Relaxed structures from a DFT study of gaseous SiMe(NH2)2; name: diamido(methyl)silicon

They can include metastable forms and fragments. An ion may have rearranged or come apart. Learned potentials proposed many of the starting structures.

The neutral form of SiMe(NH2)2 (1 C, 7 H, 2 N and 1 Si atoms, doublet), relaxed in ωB97X-D3(BJ):
11
pbc="F F F"
Si -0.432 -0.23 -0.405
C 1.002 -1.207 0.326
H 1.631 -0.541 0.925
H 0.645 -2.023 0.96
H 1.615 -1.639 -0.468
N -1.244 0.489 0.946
H -1.294 -0.016 1.818
H -2.084 1.027 0.797
N 0.045 1.084 -1.412
H 0.068 1.024 -2.415
H 0.048 2.034 -1.073

The cation of SiMe(NH2)2 (1 C, 7 H, 2 N and 1 Si atoms, charge +1, singlet), relaxed in ωB97X-D3(BJ):
11
pbc="F F F"
Si -0.008 -0.045 -0.197
C 0.104 0.346 1.579
H 1.077 0.058 1.981
H -0.04 1.419 1.735
H -0.678 -0.186 2.128
N 1.243 -0.766 -0.994
H 2.108 -1.014 -0.534
H 1.244 -1.009 -1.975
N -1.37 0.314 -1.054
H -2.175 0.756 -0.631
H -1.505 0.127 -2.037

The anion of SiMe(NH2)2 (1 C, 7 H, 2 N and 1 Si atoms, charge -1, singlet), relaxed in ωB97X-D3(BJ):
11
pbc="F F F"
Si 0.76 0.315 0.583
C 0.531 -1.397 -0.293
H -0.415 -1.424 -0.861
H 0.504 -2.212 0.439
H 1.348 -1.589 -0.997
N -0.857 0.288 1.43
H -1.669 0.167 0.827
H -1.021 1.092 2.022
N 0.531 1.309 -0.931
H -0.338 1.144 -1.437
H 0.624 2.306 -0.781
